Relaxed structures from a DFT study of interstitial H in CdTe (F-43m)

They can include metastable forms and reference structures, such as a clean host or a free molecule. Learned potentials proposed many of the starting structures, and made any amorphous part.

The perfect supercell (128 Cd and 128 Te atoms), relaxed in HSE06:
256
Lattice="-13.1276 13.1276 13.1276 13.1276 -13.1276 13.1276 13.1276 13.1276 -13.1276" pbc="T T T"
Cd 13.127 9.846 -9.845
Cd 9.845 13.128 -9.845
Te 8.204 8.205 -8.205
Te 14.768 8.205 -8.205
Te 11.486 11.487 -8.204
Te 8.204 14.769 -8.204
Cd 6.563 6.564 -6.564
Cd 13.127 6.564 -6.564
Cd 9.845 9.846 -6.564
Cd 6.563 13.128 -6.564
Te 8.204 4.923 -4.923
Te 14.768 4.923 -4.923
Te 4.922 8.205 -4.923
Te 11.486 8.205 -4.923
Te 8.204 11.487 -4.923
Te 4.922 14.769 -4.923
Cd 6.563 3.282 -3.282
Cd 13.127 3.282 -3.282
Cd 19.691 3.282 -3.282
Cd 3.281 6.564 -3.282
Cd 9.845 6.564 -3.282
Cd 16.409 6.564 -3.282
Cd 6.563 9.846 -3.282
Cd 13.127 9.846 -3.282
Cd 3.281 13.128 -3.282
Cd 9.845 13.128 -3.282
Cd 6.563 16.41 -3.282
Cd 3.281 19.691 -3.282
Te 1.64 1.641 -1.641
Te 8.204 1.641 -1.641
Te 14.768 1.641 -1.641
Te 21.332 1.641 -1.641
Te 4.922 4.923 -1.641
Te 11.486 4.923 -1.641
Te 18.05 4.923 -1.641
Te 1.64 8.205 -1.641
Te 8.204 8.205 -1.641
Te 14.768 8.205 -1.641
Te 4.922 11.487 -1.641
Te 11.486 11.487 -1.641
Te 1.64 14.769 -1.641
Te 8.204 14.769 -1.641
Te 4.922 18.05 -1.641
Te 1.64 21.332 -1.641
Cd -0.001 0 0
Cd 6.563 0 0
Cd 13.127 0 0
Cd 19.691 0 0
Cd 3.281 3.282 0
Cd 9.845 3.282 0
Cd 16.409 3.282 0
Cd -0.001 6.564 0
Cd 6.563 6.564 0
Cd 13.127 6.564 0
Cd 3.281 9.846 0
Cd 9.845 9.846 0
Cd -0.001 13.128 0
Cd 6.563 13.128 0
Cd 3.281 16.409 0
Cd -0.001 19.691 0
Te 1.64 -1.641 1.641
Te 8.204 -1.641 1.641
Te 14.768 -1.641 1.641
Te 21.332 -1.641 1.641
Te -1.642 1.641 1.641
Te 4.922 1.641 1.641
Te 11.486 1.641 1.641
Te 18.05 1.641 1.641
Te 1.64 4.923 1.641
Te 8.204 4.923 1.641
Te 14.768 4.923 1.641
Te -1.642 8.205 1.641
Te 4.922 8.205 1.641
Te 11.486 8.205 1.641
Te 1.64 11.487 1.641
Te 8.204 11.487 1.641
Te -1.642 14.769 1.641
Te 4.922 14.769 1.641
Te 1.64 18.05 1.641
Te -1.642 21.332 1.641
Cd 6.563 -3.282 3.282
Cd 13.127 -3.282 3.282
Cd 19.691 -3.282 3.282
Cd 3.281 0 3.282
Cd 9.845 0 3.282
Cd 16.409 0 3.282
Cd -0.001 3.282 3.282
Cd 6.563 3.282 3.282
Cd 13.127 3.282 3.282
Cd 19.691 3.282 3.282
Cd -3.283 6.564 3.282
Cd 3.281 6.564 3.282
Cd 9.845 6.564 3.282
Cd 16.409 6.564 3.282
Cd -0.001 9.846 3.282
Cd 6.563 9.846 3.282
Cd 13.127 9.846 3.282
Cd -3.283 13.128 3.282
Cd 3.281 13.128 3.282
Cd 9.845 13.128 3.282
Cd -0.001 16.409 3.282
Cd 6.563 16.41 3.282
Cd -3.282 19.691 3.282
Cd 3.281 19.691 3.282
Te 8.204 -4.923 4.923
Te 14.768 -4.923 4.923
Te 4.922 -1.641 4.923
Te 11.486 -1.641 4.923
Te 18.05 -1.641 4.923
Te 1.64 1.641 4.923
Te 8.204 1.641 4.923
Te 14.768 1.641 4.923
Te -1.642 4.923 4.923
Te 4.922 4.923 4.923
Te 11.486 4.923 4.923
Te 18.05 4.923 4.923
Te -4.923 8.205 4.923
Te 1.64 8.205 4.923
Te 8.204 8.205 4.923
Te 14.768 8.205 4.923
Te -1.642 11.487 4.923
Te 4.922 11.487 4.923
Te 11.486 11.487 4.923
Te -4.923 14.769 4.923
Te 1.64 14.769 4.923
Te 8.204 14.769 4.923
Te -1.642 18.05 4.923
Te 4.922 18.05 4.923
Cd 6.563 -6.564 6.564
Cd 13.127 -6.564 6.564
Cd 3.281 -3.282 6.564
Cd 9.845 -3.282 6.564
Cd 16.409 -3.282 6.564
Cd -0.001 0 6.564
Cd 6.563 0 6.564
Cd 13.127 0 6.564
Cd -3.282 3.282 6.564
Cd 3.281 3.282 6.564
Cd 9.845 3.282 6.564
Cd 16.409 3.282 6.564
Cd -6.564 6.564 6.564
Cd -0.001 6.564 6.564
Cd 6.563 6.564 6.564
Cd 13.127 6.564 6.564
Cd -3.283 9.846 6.564
Cd 3.281 9.846 6.564
Cd 9.845 9.846 6.564
Cd -6.564 13.128 6.564
Cd -0.001 13.128 6.564
Cd 6.563 13.128 6.564
Cd -3.282 16.409 6.564
Cd 3.281 16.41 6.564
Te 8.204 -8.205 8.205
Te 14.768 -8.205 8.205
Te 4.922 -4.923 8.205
Te 11.486 -4.923 8.205
Te 1.64 -1.641 8.205
Te 8.204 -1.641 8.205
Te 14.768 -1.641 8.205
Te -1.642 1.641 8.205
Te 4.922 1.641 8.205
Te 11.486 1.641 8.205
Te -4.923 4.923 8.205
Te 1.64 4.923 8.205
Te 8.204 4.923 8.205
Te 14.768 4.923 8.205
Te -8.205 8.205 8.205
Te -1.642 8.205 8.205
Te 4.922 8.205 8.205
Te 11.486 8.205 8.205
Te -4.923 11.487 8.205
Te 1.64 11.487 8.205
Te 8.204 11.487 8.205
Te -8.205 14.769 8.205
Te -1.642 14.769 8.205
Te 4.922 14.769 8.205
Cd 13.127 -9.846 9.846
Cd 9.845 -6.564 9.846
Cd 6.563 -3.282 9.846
Cd 13.127 -3.282 9.846
Cd 3.281 0 9.846
Cd 9.845 0 9.846
Cd -0.001 3.282 9.846
Cd 6.563 3.282 9.846
Cd 13.127 3.282 9.846
Cd -3.283 6.564 9.846
Cd 3.281 6.564 9.846
Cd 9.845 6.564 9.846
Cd -6.564 9.846 9.846
Cd -0.001 9.846 9.846
Cd 6.563 9.846 9.846
Cd 13.127 9.846 9.846
Cd -9.846 13.128 9.846
Cd -3.282 13.128 9.846
Cd 3.281 13.128 9.846
Cd 9.845 13.128 9.846
Te 11.486 -8.205 11.487
Te 8.204 -4.923 11.487
Te 4.922 -1.641 11.487
Te 11.486 -1.641 11.487
Te 1.64 1.641 11.487
Te 8.204 1.641 11.487
Te -1.642 4.923 11.487
Te 4.922 4.923 11.487
Te 11.486 4.923 11.487
Te -4.923 8.205 11.487
Te 1.64 8.205 11.487
Te 8.204 8.205 11.487
Te -8.205 11.487 11.487
Te -1.642 11.487 11.487
Te 4.922 11.487 11.487
Te 11.486 11.487 11.487
Cd 9.845 -9.846 13.128
Cd 6.563 -6.564 13.128
Cd 3.281 -3.282 13.128
Cd 9.845 -3.282 13.128
Cd -0.001 0 13.128
Cd 6.563 0 13.128
Cd -3.282 3.282 13.128
Cd 3.281 3.282 13.128
Cd 9.845 3.282 13.128
Cd -6.564 6.564 13.128
Cd -0.001 6.564 13.128
Cd 6.563 6.564 13.128
Cd -9.846 9.846 13.128
Cd -3.282 9.846 13.128
Cd 3.281 9.846 13.128
Cd 9.845 9.846 13.128
Te 8.204 -8.205 14.769
Te 4.922 -4.923 14.769
Te 1.64 -1.641 14.769
Te 8.204 -1.641 14.769
Te -1.642 1.641 14.769
Te 4.922 1.641 14.769
Te -4.923 4.923 14.769
Te 1.64 4.923 14.769
Te 8.204 4.923 14.769
Te -8.205 8.205 14.769
Te -1.642 8.205 14.769
Te 4.922 8.205 14.769
Cd 6.563 -3.282 16.41
Cd 3.281 0 16.41
Cd -0.001 3.282 16.41
Cd 6.563 3.282 16.41
Cd -3.283 6.564 16.41
Cd 3.281 6.564 16.41
Te 4.922 -1.641 18.051
Te 1.64 1.641 18.051
Te -1.642 4.923 18.051
Te 4.922 4.923 18.051
Cd 3.281 -3.282 19.692
Cd -0.001 0 19.692
Cd -3.282 3.282 19.692
Cd 3.281 3.282 19.692
Te 1.64 -1.641 21.333
Te -1.642 1.641 21.333

A periodic cell (128 Cd, 1 H and 128 Te atoms, charge +1), relaxed in HSE06:
257
Lattice="-13.1276 13.1276 13.1276 13.1276 -13.1276 13.1276 13.1276 13.1276 -13.1276" pbc="T T T"
Cd 13.122 9.84 -9.837
Cd 9.844 13.126 -9.841
Te 14.768 8.204 -8.204
Te 11.485 11.487 -8.204
Te 8.204 14.769 -8.206
Cd 6.566 6.57 -6.564
Cd 13.125 6.564 -6.564
Cd 9.844 9.846 -6.564
Te 8.208 4.928 -4.928
Te 14.765 4.924 -4.924
Te 4.925 8.209 -4.927
Te 11.486 8.206 -4.925
Te 8.204 11.487 -4.926
Te 4.923 14.767 -4.923
Cd 6.581 3.3 -3.275
Cd 13.127 3.283 -3.283
Cd 19.678 3.281 -3.278
Cd 3.294 6.586 -3.269
Cd 9.849 6.567 -3.284
Cd 16.407 6.562 -3.286
Cd 6.566 9.85 -3.284
Cd 13.128 9.846 -3.288
Cd 9.843 13.127 -3.289
Cd 6.567 16.402 -3.284
Cd 3.287 19.656 -3.277
Te 8.206 1.643 -1.64
Te 14.766 1.641 -1.643
Te 21.329 1.644 -1.639
Te 1.629 1.655 -1.626
Te 4.923 4.925 -1.641
Te 11.485 4.923 -1.643
Te 18.045 4.925 -1.638
Te 1.637 8.209 -1.638
Te 8.202 8.202 -1.646
Te 14.765 8.202 -1.646
Te 4.915 11.484 -1.649
Te 11.483 11.485 -1.647
Te 1.64 14.767 -1.64
Te 8.207 14.765 -1.641
Te 4.931 18.038 -1.632
Te 1.663 21.289 -1.598
Cd 0.003 -0.003 0.027
Cd 6.598 0.011 0.034
Cd 13.128 0.002 0
Cd 19.685 0.001 0.003
Cd 3.288 3.3 0.017
Cd 9.849 3.286 0.002
Cd 16.407 3.278 -0.003
Cd -0.001 6.57 0.003
Cd 6.566 6.567 0.002
Cd 13.127 6.561 -0.006
Cd 3.28 9.85 0.002
Cd 9.846 9.841 -0.013
Cd -0.002 13.127 0
Cd 6.546 13.133 -0.018
Cd 3.28 16.401 0.004
Cd -0.011 19.657 0.034
Te 14.767 -1.638 1.64
Te 21.327 -1.636 1.645
Te -1.643 1.642 1.644
Te 4.924 1.643 1.643
Te 11.486 1.642 1.64
Te 18.048 1.643 1.64
Te 1.636 4.928 1.645
Te 8.205 4.924 1.641
Te 14.763 4.919 1.636
Te 4.918 8.202 1.639
Te 11.483 8.203 1.638
Te 1.637 11.487 1.64
Te 8.177 11.471 1.614
Te -1.642 14.769 1.64
Te 4.922 14.765 1.643
Te -1.644 21.331 1.643
Te 1.642 -1.642 1.652
Te 8.22 -1.646 1.657
Te 1.646 18.034 1.657
Cd 13.157 9.839 3.235
Cd 9.787 13.129 3.224
Cd 6.567 -3.28 3.29
Cd 13.128 -3.275 3.28
Cd 19.688 -3.28 3.285
Cd 3.287 0.005 3.291
Cd 9.855 0.005 3.292
Cd 16.409 0 3.281
Cd 0.001 3.283 3.287
Cd 6.565 3.286 3.286
Cd 13.128 3.277 3.28
Cd 19.693 3.278 3.278
Cd 16.416 6.546 3.264
Cd -3.278 6.562 3.278
Cd 3.28 6.567 3.285
Cd 9.845 6.559 3.282
Cd 0 9.846 3.281
Cd 6.551 9.841 3.283
Cd -3.277 13.126 3.28
Cd 3.275 13.127 3.28
Cd -0.005 16.399 3.292
Cd 6.557 16.414 3.278
Cd -3.286 19.69 3.285
Cd 3.28 19.688 3.29
Te 8.207 -4.922 4.926
Te 14.77 -4.917 4.92
Te 21.331 -4.921 4.921
Te 4.923 -1.641 4.924
Te 11.49 -1.641 4.927
Te 18.049 -1.639 4.922
Te 1.64 1.642 4.923
Te 8.204 1.642 4.923
Te 14.768 1.64 4.922
Te -1.642 4.923 4.922
Te 4.92 4.923 4.921
Te 11.485 4.919 4.922
Te 18.051 4.921 4.92
Te -4.921 8.204 4.92
Te 1.638 8.206 4.922
Te 8.202 8.203 4.92
Te 14.756 8.19 4.909
Te 11.432 11.447 4.869
Te -1.641 11.487 4.922
Te 4.916 11.485 4.92
Te -4.92 14.77 4.922
Te 1.641 14.764 4.927
Te 8.205 14.771 4.921
Te 4.922 18.048 4.926
Te -1.642 18.051 4.922
Cd 6.545 -6.546 6.558
Cd 13.114 -6.541 6.551
Cd 3.277 -3.278 6.562
Cd 9.843 -3.275 6.564
Cd 16.409 -3.276 6.565
Cd 0.001 -0.001 6.562
Cd 6.563 0.002 6.564
Cd 13.129 0.001 6.565
Cd 19.691 0 6.562
Cd -3.272 3.272 6.559
Cd 3.281 3.283 6.564
Cd 9.844 3.277 6.565
Cd 16.414 3.273 6.558
Cd -6.53 6.529 6.553
Cd 13.13 6.537 6.567
Cd 0 6.564 6.562
Cd 6.557 6.561 6.563
Cd -3.273 9.84 6.558
Cd 3.276 9.846 6.565
Cd 9.798 9.839 6.594
Cd -6.537 13.124 6.567
Cd -0.002 13.126 6.565
Cd 6.54 13.141 6.55
Cd -3.277 16.411 6.565
Cd 3.275 16.411 6.564
Te 8.177 -8.177 8.221
Te 14.767 -8.171 8.204
Te 4.914 -4.915 8.208
Te 11.483 -4.917 8.206
Te 1.639 -1.64 8.203
Te 8.203 -1.638 8.204
Te 14.767 -1.64 8.204
Te -1.637 1.637 8.204
Te 4.921 1.641 8.202
Te 11.485 1.64 8.205
Te -4.907 4.907 8.21
Te 1.64 4.924 8.201
Te 8.199 4.919 8.2
Te 14.769 4.912 8.206
Te -8.162 8.162 8.228
Te -1.64 8.204 8.204
Te 4.918 8.202 8.201
Te 11.472 8.19 8.193
Te -4.912 11.485 8.206
Te 1.64 11.488 8.203
Te 8.171 11.488 8.204
Te -8.19 14.782 8.193
Te -1.641 14.77 8.204
Te 4.916 14.771 8.206
Cd 6.565 -3.28 9.842
Cd 13.128 -3.276 9.846
Cd 3.281 -0.001 9.84
Cd 9.844 0 9.845
Cd 16.405 0.001 9.842
Cd 0 3.284 9.839
Cd 6.56 3.278 9.844
Cd -3.274 6.56 9.844
Cd 3.278 6.562 9.844
Cd -0.002 9.85 9.842
Cd 3.276 13.127 9.846
Cd 13.157 -9.798 9.853
Cd 9.846 -6.551 9.85
Cd 13.122 3.273 9.851
Cd 9.827 6.546 9.853
Cd -6.528 9.841 9.851
Cd 6.541 9.833 9.858
Cd -3.273 13.133 9.851
Cd 9.798 13.098 9.853
Cd 13.019 9.71 9.982
Cd -9.71 13.236 9.982
Te 11.483 -8.202 11.488
Te 8.202 -4.918 11.489
Te 4.925 -1.637 11.482
Te 11.486 -1.639 11.485
Te 1.642 1.644 11.48
Te 8.204 1.642 11.484
Te -1.638 4.92 11.486
Te 4.925 4.925 11.482
Te 11.484 4.921 11.488
Te -4.911 8.196 11.495
Te 1.644 8.213 11.478
Te 8.203 8.205 11.487
Te -8.162 11.464 11.53
Te -1.64 11.487 11.487
Te 4.918 11.49 11.489
Te 11.472 11.498 11.501
Cd 9.845 -9.846 13.132
Cd 6.566 -6.566 13.124
Cd 3.294 -3.295 13.105
Cd 9.849 -3.28 13.124
Cd -0.014 0.013 13.104
Cd 6.566 0 13.122
Cd -3.286 3.286 13.121
Cd 3.286 3.281 13.115
Cd 9.841 3.278 13.129
Cd -6.561 6.561 13.131
Cd -0.006 6.582 13.11
Cd 6.56 6.561 13.13
Cd -3.274 9.848 13.131
Cd 3.278 9.848 13.13
Cd 9.827 9.839 13.145
Cd -9.841 9.84 13.163
Te 1.639 -1.64 14.735
Te 1.656 4.95 14.741
Te 8.204 -8.205 14.767
Te 4.923 -4.923 14.767
Te 11.485 -4.921 14.768
Te 8.208 -1.636 14.763
Te -1.643 1.643 14.769
Te 4.924 1.644 14.766
Te -4.921 4.921 14.771
Te 8.203 4.923 14.769
Te -8.197 8.196 14.78
Te -1.638 8.205 14.771
Te 4.925 8.209 14.766
Cd 6.581 -3.289 16.391
Cd 3.289 -0.03 16.362
Cd -0.002 3.34 16.351
Cd 6.568 3.282 16.41
Cd -3.287 6.571 16.405
Cd 3.286 6.577 16.41
Te 4.937 -1.629 18.037
Te 1.68 1.695 17.996
Te -1.643 4.923 18.048
Te 4.924 4.925 18.047
Cd -0.443 0.442 19.249
Cd 3.418 -3.418 19.583
Cd -3.34 3.34 19.689
Cd 3.288 3.329 19.721
H 0.945 -0.946 20.637
Te -1.696 1.695 21.372
Te 1.906 -1.907 21.598

A periodic cell (128 Cd, 1 H and 128 Te atoms, charge -1), relaxed in HSE06:
257
Lattice="-13.1276 13.1276 13.1276 13.1276 -13.1276 13.1276 13.1276 13.1276 -13.1276" pbc="T T T"
Te 14.785 8.172 -8.161
Te 11.487 11.469 -8.206
Te 8.191 14.769 -8.188
Cd 6.564 6.563 -6.564
Cd 9.847 9.842 -6.566
Cd 6.556 13.126 -6.556
Cd 13.134 6.544 -6.546
Cd 13.11 13.1 -6.531
Te 11.486 8.199 -4.921
Te 8.203 11.483 -4.922
Te 14.781 11.466 -4.926
Te 4.914 14.765 -4.917
Te 11.47 14.769 -4.91
Te 8.2 18.049 -4.919
Cd 6.56 3.29 -3.279
Cd 13.128 3.272 -3.273
Cd 9.845 6.562 -3.283
Cd 16.417 6.581 -3.304
Cd 6.564 9.844 -3.283
Cd 13.136 9.841 -3.289
Cd 9.837 13.127 -3.275
Cd 6.56 16.407 -3.279
Te 18.048 4.931 -1.655
Te 4.937 4.955 -1.656
Te 14.772 1.634 -1.636
Te 11.487 4.92 -1.641
Te 8.213 8.213 -1.642
Te 14.771 8.2 -1.642
Te 4.92 11.482 -1.639
Te 11.494 11.487 -1.646
Te 1.638 14.765 -1.638
Te 8.198 14.765 -1.633
Te 4.922 18.048 -1.641
Cd 13.122 0.002 0.006
Cd 19.708 0.004 0.004
Cd 3.302 3.268 -0.021
Cd 9.839 3.282 0.001
Cd 16.415 3.288 -0.007
Cd 22.936 3.293 -0.019
Cd 0.012 6.546 0.012
Cd 6.571 6.572 -0.001
Cd 13.129 6.561 -0.001
Cd 3.28 9.835 0.001
Cd 9.855 9.851 -0.001
Cd 6.56 13.121 0.006
Cd 3.281 16.41 0.001
Cd 0 19.694 0.001
Cd 6.581 19.671 0.007
Cd 3.321 22.861 -0.04
Cd 0.455 0.404 0.456
Te 14.768 -1.639 1.641
H 1.639 1.428 1.64
Te 11.483 1.645 1.645
Te 18.053 1.645 1.636
Te 5.031 1.692 1.585
Te 1.64 4.901 1.641
Te 8.222 4.942 1.643
Te 14.768 4.919 1.641
Te 4.924 8.203 1.647
Te 11.496 8.211 1.64
Te 18.04 8.211 1.642
Te 1.64 11.482 1.641
Te 8.207 11.483 1.644
Te -1.639 14.765 1.639
Te 4.92 14.764 1.643
Te 1.64 18.047 1.641
Te 8.217 18.032 1.648
Te 1.64 24.344 1.641
Te 24.505 1.692 1.697
Cd 2.823 0.406 2.824
Cd 13.12 -3.276 3.28
Cd 6.472 -3.199 3.349
Cd 9.827 0.004 3.278
Cd 16.414 0.003 3.275
Cd 22.94 -0.027 3.299
Cd -0.021 3.267 3.302
Cd 6.599 3.293 3.301
Cd 13.121 3.288 3.289
Cd 19.696 3.282 3.281
Cd 3.269 6.546 3.269
Cd 9.857 6.575 3.287
Cd 16.406 6.561 3.283
Cd 0 9.835 3.281
Cd 6.565 9.841 3.288
Cd 13.129 9.851 3.288
Cd 3.285 13.119 3.286
Cd 9.849 13.121 3.288
Cd 0 16.41 3.281
Cd 6.561 16.404 3.288
Cd 3.28 19.695 3.281
Cd -0.04 22.862 3.322
Te 4.765 -1.48 4.766
Te 8.173 -4.896 4.909
Te 11.477 -1.641 4.919
Te 18.054 -1.64 4.915
Te 8.203 1.629 4.944
Te 14.764 1.634 4.917
Te 4.924 4.924 4.925
Te 11.488 4.931 4.936
Te 18.049 4.92 4.922
Te -1.656 4.955 4.937
Te 1.646 8.203 4.924
Te 8.211 8.209 4.932
Te 14.765 8.2 4.923
Te -1.64 11.482 4.921
Te 4.932 11.488 4.933
Te 11.489 11.486 4.932
Te -4.918 14.766 4.915
Te 1.642 14.764 4.92
Te 8.204 14.762 4.924
Te -1.642 18.048 4.923
Te 4.925 18.047 4.926
Te 1.584 1.692 5.031
Cd 3.348 -3.2 6.473
Cd 6.48 -0.073 6.481
Cd 13.121 -6.553 6.551
Cd 6.562 -6.55 6.563
Cd 9.825 -3.282 6.56
Cd 16.41 -3.276 6.554
Cd 13.12 -0.007 6.559
Cd -3.279 3.29 6.56
Cd 3.301 3.293 6.6
Cd 9.841 3.277 6.567
Cd 16.407 3.272 6.555
Cd -6.565 6.562 6.564
Cd -0.002 6.572 6.572
Cd 6.563 6.562 6.563
Cd 13.119 6.581 6.586
Cd -3.283 9.844 6.564
Cd 3.287 9.841 6.566
Cd 9.849 9.845 6.584
Cd 16.4 9.841 6.57
Cd -6.556 13.126 6.557
Cd 0.005 13.121 6.561
Cd 6.584 13.119 6.584
Cd -3.279 16.407 6.561
Cd 3.287 16.404 6.561
Cd 9.842 16.405 6.568
Te 8.2 -8.199 8.2
Te 14.766 -8.185 8.187
Te 4.908 -4.896 8.174
Te 11.477 -4.919 8.197
Te 18.05 -4.915 8.195
Te 8.177 -1.631 8.177
Te 14.765 -1.644 8.202
Te 4.943 1.629 8.203
Te 11.485 1.634 8.205
Te 1.643 4.943 8.222
Te 8.209 4.928 8.209
Te 14.761 4.904 8.192
Te -1.642 8.213 8.214
Te 4.931 8.209 8.212
Te 11.5 8.232 8.235
Te 18.049 8.199 8.203
Te -4.923 11.483 8.204
Te 1.643 11.483 8.207
Te 8.232 11.497 8.232
Te 14.754 11.466 8.208
Te -8.189 14.769 8.192
Te -1.634 14.765 8.199
Te 4.923 14.762 8.205
Te 11.465 14.757 8.206
Te -4.919 18.049 8.2
Te 1.647 18.032 8.217
Cd 9.846 -6.566 9.846
Cd 16.41 -6.556 9.838
Cd 6.559 -3.282 9.826
Cd 13.121 -3.286 9.844
Cd 3.278 0.004 9.828
Cd 9.824 -0.008 9.825
Cd 16.403 -0.006 9.849
Cd 0 3.282 9.84
Cd 6.566 3.277 9.842
Cd 13.121 3.277 9.848
Cd 16.402 6.543 9.828
Cd -3.283 6.563 9.846
Cd 9.846 6.578 9.847
Cd -6.567 9.842 9.848
Cd 6.583 9.845 9.85
Cd -3.276 13.126 9.838
Cd 3.288 13.121 9.85
Cd 6.567 16.405 9.842
Cd 3.287 6.575 9.858
Cd -0.002 9.851 9.855
Cd 13.061 9.928 9.937
Cd 9.928 13.055 9.929
Te 14.751 8.172 11.443
Te 11.484 -8.204 11.485
Te 8.197 -4.919 11.478
Te 14.762 -4.925 11.485
Te 4.919 -1.642 11.477
Te 11.476 -1.639 11.477
Te 1.645 1.645 11.483
Te 8.204 1.635 11.486
Te -1.641 4.92 11.487
Te 4.936 4.931 11.489
Te 11.483 4.919 11.484
Te -4.922 8.199 11.487
Te 1.64 8.211 11.497
Te 8.235 8.232 11.5
Te -8.206 11.469 11.487
Te -1.646 11.487 11.494
Te 4.931 11.486 11.49
Te -4.911 14.769 11.47
Te 8.205 14.757 11.466
Te 11.643 11.647 11.643
Cd 6.551 -6.553 13.122
Cd 3.279 -3.276 13.121
Cd 9.843 -3.286 13.121
Cd 0.006 0.003 13.123
Cd 6.559 -0.007 13.121
Cd 13.123 -0.009 13.124
Cd -3.274 3.272 13.129
Cd 3.288 3.288 13.121
Cd 9.848 3.277 13.121
Cd -0.002 6.561 13.13
Cd 6.586 6.581 13.12
Cd -3.289 9.841 13.137
Cd 3.288 9.851 13.13
Cd 9.936 9.928 13.061
Cd -6.532 13.1 13.111
Te 8.186 -8.185 14.766
Te 11.485 -4.925 14.762
Te 1.64 -1.639 14.768
Te 8.202 -1.645 14.766
Te -1.636 1.634 14.772
Te 4.917 1.634 14.765
Te 1.64 4.919 14.768
Te 8.192 4.904 14.762
Te -8.162 8.172 14.786
Te -1.642 8.2 14.771
Te 4.923 8.2 14.766
Te 11.442 8.172 14.751
Te -4.927 11.466 14.782
Te 8.207 11.466 14.755
Cd 9.837 -6.556 16.411
Cd 6.554 -3.276 16.41
Cd 3.275 0.003 16.414
Cd 9.848 -0.006 16.404
Cd -0.008 3.288 16.416
Cd 6.554 3.272 16.408
Cd 9.827 6.544 16.403
Cd -3.305 6.581 16.417
Cd 3.282 6.561 16.407
Cd 6.57 9.841 16.4
Te -1.655 4.931 18.048
Te 4.922 4.92 18.05
Te 1.641 8.211 18.04
Te 8.202 8.199 18.05
Te 8.195 -4.915 18.051
Te 4.915 -1.64 18.055
Te 1.635 1.645 18.054
Cd 0.003 0.004 19.709
Cd 3.28 3.282 19.697
Cd 3.298 -0.027 22.94
Cd -0.02 3.293 22.937
Te 1.696 1.692 24.505
